Relaxed structures from a DFT study of these cases:
- C on Si's site with added H near the interface of SiO2 on the polar faces of 4H-SiC
- C on Si's site near the interface of SiO2 on the polar faces of 4H-SiC

They can include metastable forms and reference structures, such as a clean host or a free molecule. Learned potentials proposed many of the starting structures, and made any amorphous part.

A periodic cell (C92H9O63Si119, charge -3), relaxed in r2SCAN:
283
Lattice="11.0972 0 0 -0.4268 11.089 0 -0.8096 0.6209 25.9901" pbc="T T T"
C 4.061 4.643 0.476
C 4.934 1.644 0.622
C 3.172 7.642 0.612
C 10.852 0.117 0.742
C 7.963 1.06 0.724
C 1.895 2.395 0.737
C 0.978 5.307 0.718
C 6.165 6.87 0.677
C 8.28 9.037 0.684
C 2.316 10.576 0.745
C 10.012 3.068 0.756
C 7.03 3.903 0.76
C 9.183 6.074 0.798
C 0.184 8.297 0.786
C 5.306 9.825 0.766
Si 3.633 2.909 1.22
Si 2.768 5.863 1.163
Si 6.588 2.189 1.34
Si 5.729 5.138 1.287
Si 7.855 7.332 1.34
Si 4.884 8.09 1.326
Si 1.894 8.83 1.328
Si 7.038 10.331 1.269
Si 4.036 11.056 1.346
Si 1.452 0.682 1.373
Si 0.606 3.575 1.377
Si 8.736 4.324 1.37
Si -0.225 6.594 1.425
Si 9.982 9.51 1.367
Si 9.649 1.377 1.484
C 2.752 5.841 3.108
C 1.469 0.666 3.249
C 6.589 2.152 3.217
C 3.615 2.9 3.151
C 0.615 3.611 3.248
C 8.736 4.353 3.244
C 5.728 5.113 3.18
C 7.877 7.317 3.218
C 4.877 8.078 3.2
C 1.904 8.803 3.212
C 9.999 9.528 3.247
C 7.036 10.308 3.178
C 4.036 11.044 3.221
C 9.597 1.394 3.317
C -0.225 6.577 3.271
Si 6.176 0.425 3.845
Si 3.18 1.175 3.845
Si 5.308 3.382 3.82
Si 2.331 4.124 3.809
Si 7.437 5.589 3.84
Si 4.446 6.341 3.791
Si 1.496 7.063 3.836
Si 6.589 8.573 3.811
Si 3.606 9.31 3.843
Si 0.206 1.895 3.891
Si 8.292 2.624 3.881
Si 10.448 4.843 3.877
Si 9.582 7.804 3.871
Si 0.622 10.025 3.866
Si 8.72 10.759 3.881
C 6.166 0.401 5.741
C 3.179 1.153 5.749
C 5.306 3.36 5.729
C 2.339 4.103 5.723
C 7.438 5.581 5.732
C 4.448 6.321 5.699
C 1.488 7.056 5.732
C 6.591 8.547 5.71
C 3.601 9.287 5.732
C 0.196 1.88 5.781
C 8.292 2.619 5.763
C 10.436 4.834 5.76
C 9.582 7.793 5.756
C 0.615 10.013 5.761
C 8.723 10.739 5.766
Si 5.724 5.093 6.34
Si 7.863 7.315 6.346
Si 4.882 8.051 6.328
Si 1.479 0.653 6.393
Si 9.574 1.382 6.379
Si 6.583 2.124 6.372
Si 3.609 2.873 6.376
Si 0.636 3.614 6.372
Si 8.721 4.349 6.367
Si 2.757 5.825 6.361
Si -0.22 6.564 6.365
Si 1.905 8.786 6.37
Si 10.008 9.517 6.39
Si 7.013 10.263 6.377
Si 4.032 11.007 6.373
C 5.724 5.107 8.225
C -0.216 6.58 8.248
C 7.863 7.331 8.223
C 4.888 8.058 8.201
C 1.48 0.665 8.289
C 9.574 1.389 8.26
C 6.581 2.124 8.264
C 3.616 2.877 8.287
C 0.642 3.624 8.257
C 8.728 4.358 8.252
C 2.762 5.831 8.259
C 1.909 8.793 8.26
C 10.014 9.531 8.284
C 7.018 10.271 8.269
C 4.035 11.013 8.271
Si 6.986 3.864 8.84
Si 9.153 6.119 8.834
Si 7.868 0.905 8.913
Si 4.885 1.634 8.938
Si 1.91 2.397 8.919
Si 10.035 3.108 8.853
Si 4.038 4.606 8.911
Si 1.058 5.349 8.902
Si 6.154 6.837 8.851
Si 3.204 7.563 8.869
Si 0.211 8.299 8.9
Si 8.295 9.042 8.901
Si 5.308 9.763 8.883
Si 2.336 10.515 8.908
Si -0.663 11.264 8.905
C 10.044 3.109 10.719
C 6.966 3.89 10.701
C 9.124 6.147 10.693
C 6.044 6.951 10.74
C 7.854 0.896 10.834
C 1.912 2.411 10.829
C 4.043 4.598 10.825
C 1.075 5.374 10.819
C 3.364 7.611 10.758
C 0.245 8.295 10.796
C 8.31 9.05 10.803
C 5.273 9.603 10.778
C 2.332 10.524 10.804
C -0.663 11.277 10.798
C 4.891 1.603 10.871
Si 8.72 4.374 11.118
C 4.896 8.047 11.118
Si 1.478 0.676 11.411
Si 6.598 2.17 11.449
Si 5.739 5.162 11.413
Si -0.261 6.575 11.401
Si 7.812 7.34 11.419
Si 1.982 8.79 11.43
Si 10.035 9.54 11.394
Si 9.582 1.42 11.453
Si 3.612 2.883 11.496
Si 0.614 3.635 11.457
Si 2.826 5.885 11.455
Si 6.985 10.214 11.464
Si 4.036 10.916 11.49
H 4.902 8.045 12.195
C 8.735 4.349 12.846
C 1.485 0.674 13.271
C 5.806 5.112 13.319
C -0.281 6.538 13.303
C 7.88 7.29 13.344
C 1.915 8.79 13.323
C 10.024 9.559 13.26
C 9.592 1.457 13.432
C 6.624 2.178 13.378
C 0.576 3.632 13.415
C 2.805 5.875 13.369
C 7.018 10.264 13.379
C 4.025 10.964 13.427
C 3.588 2.917 13.461
Si 7.633 5.452 13.829
Si 8.357 2.878 13.892
Si 10.201 4.8 13.861
Si 1.435 7.07 13.902
Si 9.602 7.82 13.853
Si 0.628 10.034 13.88
Si 8.738 10.782 13.932
Si 6.169 0.427 13.973
Si 3.176 1.141 13.959
Si 0.236 1.877 13.991
Si 5.353 3.409 13.956
Si 2.265 4.207 14.033
C 4.927 8.075 14.009
Si 4.559 6.338 14.066
Si 6.635 8.527 14.143
Si 3.569 9.208 14.197
C 8.73 4.401 15.168
H 1.279 7.106 15.354
O 9.653 7.978 15.494
O 0.623 10.223 15.53
O 6.055 0.47 15.601
O 2.96 1.026 15.6
O 5.52 3.481 15.614
O 8.829 10.566 15.579
O 0.442 1.667 15.669
O 2.025 4.456 15.67
O 4.668 5.931 15.671
O 7.142 8.604 15.746
O 3.07 9.094 15.812
Si 1.537 0.53 16.216
Si 8.642 9.057 16.174
H 8.719 4.435 16.254
Si 5.153 4.715 16.584
H 10.393 1.743 17.048
Si 2.419 5.074 17.118
Si 6.205 0.807 17.15
O 2.472 6.692 17.17
Si 3.008 8.236 17.181
O 7.449 1.824 17.335
O 3.85 4.398 17.504
O 6.258 5.108 17.7
O 4.889 1.553 17.764
O 4.518 8.212 17.769
O 8.927 9.008 17.75
O 1.261 11.439 17.821
O 10.029 1.56 17.93
O 6.036 10.475 17.902
O 2.01 8.979 18.234
O 1.475 4.527 18.328
Si 8.624 2.172 18.384
O 8.746 3.792 18.552
Si 5.57 9.09 18.602
O 8.951 6.509 18.721
Si 8.427 8.035 18.935
O 6.813 8.118 18.956
Si 1.457 10.298 18.983
Si 4.526 2.215 19.201
Si 5.865 5.007 19.301
O 2.95 2.543 19.362
Si 8.7 5.104 19.502
O 5.418 3.486 19.598
Si 1.851 3.68 19.669
H 4.847 5.97 19.71
O 0.026 10.09 19.695
O 8.186 1.454 19.771
O 4.856 9.507 19.986
O 0.486 2.997 20.22
O 7.224 5.24 20.154
O 2.5 10.642 20.202
O 4.976 1.107 20.277
O 9.021 8.616 20.313
O 9.797 4.909 20.666
Si 4.061 10.718 20.68
O 2.406 4.655 20.87
Si 10.067 9.722 20.858
Si 8.647 1.191 21.292
Si -0.542 3.629 21.318
O 9.231 11.013 21.359
O 9.478 2.516 21.735
O 1.044 6.713 21.745
O -0.232 9.042 22.088
O 7.313 0.957 22.19
Si 1.645 5.264 22.177
O 4.531 10.634 22.226
O 0.403 4.236 22.506
Si 0.197 7.649 22.767
Si 5.607 11.527 23.072
O 9.965 6.811 23.193
O 2.539 5.523 23.491
O 5.183 1.572 23.799
O 1.159 7.926 24.035
O 8.855 4.468 24.061
O 4.116 3.713 24.186
O 6.67 8.269 24.246
O 2.604 1.605 24.342
O 9.75 2.035 24.298
O 5.077 6.011 24.275
O 3.939 8.208 24.252
O 2.378 10.136 24.307
O 8.705 10.387 24.302
O 6.169 10.676 24.302
O -0.004 11.252 24.312
Si 9.592 5.886 24.468
Si 3.685 5.186 24.604
Si 4.059 2.222 24.745
Si 5.321 7.528 24.812
Si 2.448 8.586 24.77
Si 7.319 9.682 24.833
Si 1.494 11.337 24.902
Si 9.63 11.634 24.883
Si 8.791 3.138 25.035
O 7.428 2.176 25.298
O -0.088 5.687 25.267
O 8.541 6.773 25.331
H 1.001 3.03 25.633
H 6.258 4.506 25.656
H -0.65 8.871 25.682
H 4.462 10.461 25.664

A periodic cell (C92H9O63Si119, charge -1), relaxed in r2SCAN:
283
Lattice="11.0972 0 0 -0.4268 11.089 0 -0.8096 0.6209 25.9901" pbc="T T T"
C 4.059 4.639 0.506
C 4.933 1.637 0.644
C 3.167 7.629 0.625
C 7.959 1.047 0.735
C 0.97 5.306 0.73
C 6.155 6.867 0.7
C 8.274 9.032 0.699
C 10.848 0.115 0.761
C 1.884 2.386 0.758
C 10.011 3.058 0.783
C 7.031 3.896 0.777
C 9.182 6.073 0.814
C 0.181 8.293 0.801
C 5.302 9.819 0.78
C 2.315 10.565 0.755
Si 3.625 2.902 1.235
Si 2.752 5.858 1.176
Si 6.594 2.181 1.349
Si 5.736 5.135 1.299
Si 4.875 8.09 1.335
Si 1.893 8.822 1.345
Si 7.031 10.326 1.272
Si 1.456 0.665 1.38
Si 0.604 3.584 1.386
Si 8.735 4.324 1.393
Si -0.227 6.59 1.44
Si 7.851 7.326 1.355
Si 9.982 9.503 1.379
Si 4.032 11.046 1.362
Si 9.631 1.37 1.494
C 2.749 5.85 3.128
C 6.592 2.159 3.233
C 3.618 2.905 3.16
C 5.725 5.119 3.197
C 7.873 7.324 3.235
C 4.876 8.078 3.217
C 1.904 8.809 3.231
C 7.034 10.318 3.189
C 4.033 11.041 3.237
C 1.465 0.672 3.257
C 9.601 1.395 3.326
C 0.618 3.615 3.261
C 8.733 4.363 3.263
C -0.224 6.578 3.292
C 10 9.524 3.259
Si 5.308 3.395 3.849
Si 2.339 4.134 3.828
Si 4.446 6.349 3.835
Si 6.59 8.576 3.843
Si 6.17 0.436 3.861
Si 3.182 1.185 3.855
Si 0.21 1.901 3.922
Si 8.297 2.639 3.893
Si 10.443 4.85 3.898
Si 7.435 5.601 3.864
Si 1.495 7.078 3.862
Si 9.577 7.808 3.899
Si 3.605 9.312 3.87
Si 0.619 10.029 3.887
Si 8.728 10.757 3.898
C 6.17 0.427 5.746
C 3.179 1.183 5.748
C 5.31 3.392 5.747
C 2.342 4.138 5.737
C 4.451 6.355 5.737
C 6.588 8.574 5.738
C 0.203 1.904 5.792
C 8.296 2.638 5.769
C 10.44 4.855 5.772
C 7.437 5.603 5.753
C 1.49 7.079 5.756
C 9.576 7.81 5.781
C 3.607 9.311 5.761
C 0.625 10.03 5.781
C 8.731 10.762 5.772
Si 1.482 0.673 6.409
Si 9.582 1.403 6.39
Si 6.584 2.147 6.383
Si 3.608 2.901 6.39
Si 0.64 3.636 6.39
Si 8.724 4.368 6.384
Si 5.725 5.124 6.385
Si 2.762 5.856 6.407
Si -0.221 6.583 6.388
Si 7.851 7.332 6.388
Si 4.884 8.079 6.389
Si 1.914 8.798 6.413
Si 10.011 9.535 6.41
Si 7.022 10.29 6.391
Si 4.032 11.04 6.384
C 1.48 0.673 8.293
C 9.584 1.403 8.256
C 6.579 2.141 8.258
C 3.606 2.893 8.278
C 0.646 3.637 8.262
C 8.726 4.366 8.253
C 5.716 5.133 8.266
C 2.763 5.86 8.303
C -0.22 6.586 8.258
C 7.837 7.337 8.267
C 4.89 8.099 8.28
C 1.922 8.792 8.306
C 10.014 9.536 8.289
C 7.031 10.302 8.265
C 4.027 11.045 8.263
Si 9.147 6.123 8.845
Si 7.88 0.937 8.916
Si 4.878 1.668 8.94
Si 1.907 2.404 8.933
Si 10.04 3.119 8.86
Si 6.983 3.873 8.857
Si 4.023 4.608 8.937
Si 1.053 5.355 8.937
Si 0.207 8.3 8.918
Si 8.292 9.053 8.914
Si 5.32 9.836 8.898
Si 2.338 10.527 8.925
Si -0.663 11.269 8.915
Si 6.118 6.862 8.963
Si 3.233 7.576 8.989
C 10.05 3.105 10.717
C 6.971 3.856 10.697
C 9.115 6.133 10.689
C 5.355 9.96 10.747
C 7.899 0.953 10.82
C 1.897 2.399 10.836
C 4.015 4.576 10.824
C 1.044 5.341 10.832
C 0.231 8.282 10.802
C 8.294 9.049 10.802
C 2.339 10.522 10.808
C -0.667 11.268 10.804
C 4.873 1.678 10.864
C 6.021 6.857 10.887
C 3.324 7.534 10.918
Si 8.712 4.357 11.113
H 5.126 8.959 11.112
Si 1.473 0.663 11.417
Si 5.717 5.099 11.432
Si -0.271 6.553 11.409
Si 7.8 7.312 11.406
Si 1.967 8.776 11.438
Si 10.026 9.529 11.405
Si 7.038 10.317 11.423
Si 9.594 1.435 11.455
Si 6.604 2.176 11.451
Si 3.589 2.898 11.506
Si 0.602 3.626 11.464
Si 2.805 5.839 11.504
Si 4.03 11.033 11.465
C 4.708 7.286 11.757
C 8.735 4.32 12.837
C 1.471 0.657 13.275
C 5.828 5.021 13.294
C -0.305 6.52 13.312
C 7.882 7.25 13.285
C 4.89 7.981 13.27
C 1.873 8.776 13.301
C 10.013 9.54 13.276
C 7.014 10.264 13.305
C 9.579 1.434 13.435
C 6.617 2.149 13.388
C 0.553 3.604 13.421
C 2.731 5.82 13.39
C 4.019 10.963 13.383
C 3.574 2.898 13.473
Si 7.62 5.411 13.807
Si 4.532 6.26 13.813
Si 9.57 7.796 13.85
Si 8.348 2.86 13.889
Si 10.187 4.775 13.863
Si 1.404 7.05 13.91
Si 6.614 8.497 13.892
Si 0.618 10.022 13.892
Si 8.715 10.757 13.923
Si 6.165 0.401 13.951
Si 3.164 1.122 13.961
Si 0.217 1.854 13.996
Si 5.345 3.379 13.98
Si 3.578 9.167 13.961
Si 2.228 4.171 14.062
C 8.716 4.388 15.16
H 1.22 7.161 15.355
O 4.755 6.119 15.5
O 9.478 7.926 15.482
O 6.912 8.554 15.547
O 0.673 10.188 15.544
O 6.05 0.405 15.574
O 2.96 1.002 15.597
O 5.497 3.577 15.618
O 3.4 8.896 15.601
O 8.69 10.5 15.559
O 0.421 1.636 15.662
O 1.971 4.437 15.689
Si 8.407 8.985 16.102
Si 1.532 0.527 16.217
H 8.696 4.427 16.246
Si 5.169 4.909 16.486
Si 6.208 0.718 17.131
H 10.389 1.709 17.087
Si 2.402 5.123 17.098
O 2.442 6.74 17.088
Si 3.109 8.224 17.061
O 7.428 1.762 17.313
O 3.882 4.562 17.417
O 6.266 5.281 17.624
O 4.867 1.411 17.746
O 8.679 8.938 17.675
O 4.551 8.147 17.78
O 1.219 11.501 17.824
O 6.076 10.381 17.864
O 9.999 1.505 17.951
O 2.13 9.115 18.012
O 1.508 4.592 18.346
Si 8.59 2.134 18.37
O 8.717 3.755 18.505
Si 5.572 9.042 18.633
O 8.943 6.465 18.686
Si 8.371 7.968 18.921
Si 1.495 10.306 18.908
Si 4.553 2.198 19.13
O 6.762 8.04 19.077
Si 5.871 5.024 19.21
O 2.993 2.593 19.283
O 5.498 3.461 19.38
Si 8.687 5.06 19.466
O 0.081 9.975 19.618
Si 1.886 3.699 19.654
H 4.817 5.904 19.704
O 8.145 1.445 19.771
O 4.846 9.54 19.976
O 7.21 5.216 20.109
O 0.527 2.994 20.194
O 9.054 8.573 20.244
O 2.504 10.652 20.154
O 4.963 1.157 20.294
O 9.78 4.852 20.636
Si 4.055 10.755 20.661
Si -0.998 9.675 20.781
O 2.436 4.634 20.894
Si 8.669 1.15 21.262
Si -0.525 3.593 21.285
O 9.26 10.973 21.274
O 9.525 2.455 21.722
O 1.052 6.691 21.754
O -0.231 9.02 22.054
O 7.355 0.911 22.204
Si 1.645 5.237 22.18
O 4.517 10.658 22.216
O 0.394 4.215 22.492
Si 0.196 7.639 22.749
Si 5.619 11.517 23.058
O 9.966 6.802 23.202
O 2.519 5.5 23.519
O 5.215 1.568 23.819
O 1.144 7.925 24.038
O 8.832 4.469 24.1
O 4.119 3.705 24.227
O 9.764 2.041 24.32
O 5.073 5.998 24.309
O 3.934 8.191 24.269
O 6.675 8.25 24.28
O 2.383 10.123 24.333
O 8.705 10.385 24.331
O 6.155 10.654 24.304
O -0.003 11.247 24.331
O 2.621 1.59 24.366
Si 9.591 5.886 24.474
Si 3.676 5.178 24.613
Si 4.079 2.206 24.749
Si 5.317 7.519 24.824
Si 2.439 8.568 24.767
Si 7.313 9.677 24.838
Si 1.497 11.327 24.905
Si 9.63 11.634 24.889
Si 8.796 3.131 25.048
O 7.441 2.15 25.323
O -0.093 5.676 25.287
O 8.548 6.772 25.354
H 0.992 3.019 25.653
H 6.253 4.507 25.673
H -0.648 8.865 25.696
H 4.461 10.451 25.678

A periodic cell (C92H9O63Si119, charge +3), relaxed in r2SCAN:
283
Lattice="11.0972 0 0 -0.4268 11.089 0 -0.8096 0.6209 25.9901" pbc="T T T"
C 4.054 4.634 0.481
C 4.926 1.636 0.627
C 3.172 7.627 0.6
C 10.851 0.109 0.738
C 7.964 1.042 0.696
C 1.882 2.384 0.737
C 7.026 3.883 0.749
C 0.957 5.287 0.68
C 6.164 6.86 0.673
C 8.281 9.026 0.677
C 2.316 10.563 0.731
C 10.008 3.043 0.757
C 9.194 6.051 0.764
C 0.188 8.289 0.774
C 5.302 9.817 0.753
Si 2.754 5.867 1.145
Si 3.62 2.904 1.213
Si 7.025 10.326 1.238
Si 6.58 2.175 1.324
Si 5.73 5.132 1.267
Si 7.845 7.339 1.331
Si 4.875 8.09 1.303
Si 1.9 8.828 1.316
Si 4.027 11.049 1.335
Si 1.455 0.662 1.356
Si 0.59 3.571 1.367
Si 8.729 4.306 1.366
Si -0.226 6.609 1.423
Si 9.978 9.507 1.356
Si 9.63 1.363 1.475
C 3.619 2.897 3.145
C 2.744 5.84 3.1
C 1.469 0.668 3.241
C 6.597 2.146 3.212
C 0.616 3.608 3.244
C 8.735 4.354 3.239
C 5.729 5.106 3.169
C 7.883 7.313 3.208
C 4.88 8.07 3.189
C 1.904 8.805 3.207
C 10.003 9.519 3.24
C 7.038 10.312 3.163
C 4.036 11.036 3.217
C 9.602 1.386 3.312
C -0.221 6.569 3.265
Si 6.168 0.429 3.842
Si 3.183 1.179 3.838
Si 5.306 3.386 3.823
Si 2.338 4.125 3.804
Si 7.434 5.592 3.834
Si 4.446 6.337 3.793
Si 1.499 7.078 3.834
Si 6.592 8.575 3.806
Si 3.603 9.312 3.836
Si 0.208 1.895 3.907
Si 8.296 2.632 3.875
Si 10.441 4.842 3.876
Si 9.58 7.81 3.876
Si 0.619 10.03 3.863
Si 8.725 10.753 3.882
C 6.173 0.415 5.738
C 3.186 1.17 5.745
C 5.314 3.377 5.727
C 2.343 4.122 5.721
C 7.442 5.595 5.728
C 4.452 6.335 5.693
C 1.493 7.072 5.731
C 6.597 8.565 5.7
C 3.606 9.305 5.726
C 0.201 1.897 5.784
C 8.298 2.631 5.757
C 10.442 4.849 5.756
C 9.587 7.806 5.757
C 0.624 10.029 5.761
C 8.727 10.753 5.767
Si 5.731 5.107 6.339
Si 7.867 7.325 6.343
Si 4.887 8.063 6.303
Si 1.484 0.667 6.394
Si 9.581 1.396 6.382
Si 6.589 2.136 6.371
Si 3.615 2.887 6.376
Si 0.639 3.627 6.376
Si 8.729 4.36 6.365
Si 2.764 5.839 6.36
Si -0.216 6.575 6.366
Si 1.911 8.797 6.368
Si 10.017 9.53 6.392
Si 7.019 10.275 6.376
Si 4.04 11.022 6.369
C 8.728 4.363 8.244
C 5.724 5.115 8.232
C -0.215 6.584 8.246
C 7.86 7.337 8.228
C 4.89 8.062 8.177
C 1.482 0.671 8.284
C 9.574 1.393 8.258
C 6.582 2.13 8.258
C 3.617 2.88 8.278
C 0.645 3.633 8.258
C 2.764 5.842 8.269
C 1.916 8.798 8.268
C 10.019 9.534 8.279
C 7.017 10.276 8.278
C 4.038 11.014 8.277
Si 6.992 3.864 8.841
Si 9.158 6.119 8.833
Si 6.153 6.844 8.821
Si 3.213 7.569 8.843
Si 7.87 0.915 8.92
Si 4.889 1.641 8.941
Si 1.912 2.401 8.925
Si 10.037 3.111 8.857
Si 4.036 4.598 8.912
Si 1.056 5.353 8.913
Si 0.211 8.298 8.905
Si 8.308 9.047 8.902
Si 5.309 9.76 8.852
Si 2.333 10.525 8.911
Si -0.66 11.269 8.91
C 10.043 3.107 10.72
C 6.96 3.892 10.694
C 9.118 6.15 10.685
C 7.845 0.894 10.831
C 1.907 2.414 10.827
C 4.037 4.584 10.817
C 1.079 5.382 10.821
C 5.995 6.998 10.779
C 3.431 7.631 10.808
C 0.253 8.292 10.795
C 8.323 9.052 10.796
C 5.258 9.54 10.817
C 2.323 10.533 10.797
C -0.667 11.281 10.797
C 4.891 1.595 10.869
C 4.895 8.053 10.933
Si 8.713 4.378 11.12
Si 1.467 0.687 11.421
Si 5.719 5.142 11.408
Si -0.262 6.578 11.416
Si 7.831 7.358 11.418
Si 1.97 8.819 11.44
Si 10.046 9.548 11.409
Si 9.575 1.422 11.472
Si 6.595 2.17 11.468
Si 3.602 2.874 11.514
Si 0.612 3.639 11.473
Si 2.828 5.857 11.468
Si 7.012 10.217 11.466
Si 4.009 10.928 11.501
H 4.952 8.197 12.687
C 8.743 4.341 12.841
C 1.483 0.68 13.267
C 5.812 5.108 13.288
C -0.281 6.539 13.308
C 7.884 7.286 13.318
C 1.913 8.794 13.314
C 10.028 9.559 13.265
C 9.588 1.455 13.437
C 6.622 2.179 13.387
C 0.572 3.633 13.414
C 2.806 5.873 13.364
C 7.016 10.262 13.357
C 4.024 10.961 13.418
C 3.589 2.919 13.463
Si 7.636 5.447 13.831
C 4.928 8.078 13.781
Si 8.354 2.885 13.907
Si 10.196 4.8 13.876
Si 1.429 7.075 13.918
Si 9.605 7.825 13.872
Si 0.624 10.05 13.899
Si 6.167 0.432 13.995
Si 3.166 1.149 13.976
Si 0.234 1.878 14.017
Si 5.35 3.414 13.981
Si 4.551 6.289 14.037
Si 8.741 10.781 13.951
Si 2.252 4.201 14.059
Si 6.692 8.542 14.12
Si 3.53 9.244 14.192
C 8.717 4.415 15.169
H 1.281 7.133 15.366
O 9.596 7.967 15.498
O 0.656 10.222 15.535
O 6.049 0.443 15.601
O 2.967 1.015 15.599
O 5.524 3.585 15.606
O 4.764 6.078 15.641
O 8.786 10.54 15.577
O 0.454 1.67 15.665
O 2 4.487 15.663
O 7.081 8.584 15.716
O 3.195 9.011 15.778
Si 1.542 0.539 16.249
Si 8.587 9.041 16.204
H 8.695 4.454 16.255
Si 5.174 4.827 16.595
H 10.433 1.815 17.141
Si 2.39 5.094 17.136
O 2.444 6.711 17.135
Si 6.222 0.77 17.173
Si 3.031 8.227 17.214
O 7.469 1.787 17.305
O 3.852 4.475 17.448
O 6.266 5.207 17.706
O 4.9 1.508 17.763
O 4.526 8.183 17.806
O 8.867 8.994 17.762
O 1.251 11.473 17.838
O 6.059 10.422 17.88
O 10.028 1.539 17.973
O 2.022 9.035 18.179
O 1.47 4.525 18.335
Si 8.613 2.166 18.391
O 8.729 3.789 18.513
Si 5.579 9.069 18.645
O 8.961 6.498 18.707
Si 8.418 8.006 18.967
O 6.805 8.085 19.004
Si 1.454 10.317 18.993
Si 4.551 2.212 19.191
O 2.978 2.562 19.322
Si 5.887 5.027 19.319
O 5.46 3.486 19.519
Si 8.714 5.09 19.486
Si 1.864 3.666 19.673
O 0.022 10.077 19.681
O 8.148 1.464 19.775
H 4.849 5.955 19.758
O 4.856 9.527 20.003
O 0.515 2.965 20.234
O 7.249 5.234 20.165
O 2.494 10.652 20.207
O 4.978 1.127 20.3
O 9.033 8.596 20.328
O 9.823 4.884 20.637
Si 4.052 10.737 20.684
Si 10.063 9.726 20.847
O 2.414 4.646 20.877
Si 8.644 1.192 21.282
Si -0.531 3.608 21.303
O 9.222 11.01 21.355
O 9.482 2.507 21.746
O 1.052 6.72 21.74
O -0.23 9.066 22.096
O 7.328 0.952 22.219
Si 1.633 5.26 22.158
O 4.505 10.646 22.242
O 0.387 4.244 22.513
Si 0.195 7.662 22.732
Si 5.61 11.515 23.055
O 9.959 6.816 23.176
O 2.516 5.526 23.501
O 5.216 1.552 23.849
O 1.133 7.922 24.043
O 8.815 4.466 24.085
O 4.113 3.704 24.207
O 3.944 8.185 24.25
O 9.762 2.029 24.303
O 5.086 5.985 24.297
O 6.702 8.227 24.268
O 2.402 10.124 24.319
O 8.717 10.363 24.318
O 6.158 10.643 24.301
O 0 11.229 24.311
O 2.602 1.602 24.354
Si 9.583 5.878 24.412
Si 3.675 5.181 24.567
Si 4.063 2.208 24.722
Si 2.444 8.564 24.726
Si 5.327 7.511 24.782
Si 7.32 9.666 24.801
Si 1.5 11.323 24.867
Si 9.634 11.618 24.851
Si 8.793 3.118 25.011
O 7.438 2.136 25.309
O -0.114 5.702 25.275
O 8.569 6.77 25.345
H 0.99 3.019 25.631
H 6.249 4.487 25.643
H -0.644 8.859 25.669
H 4.461 10.449 25.65
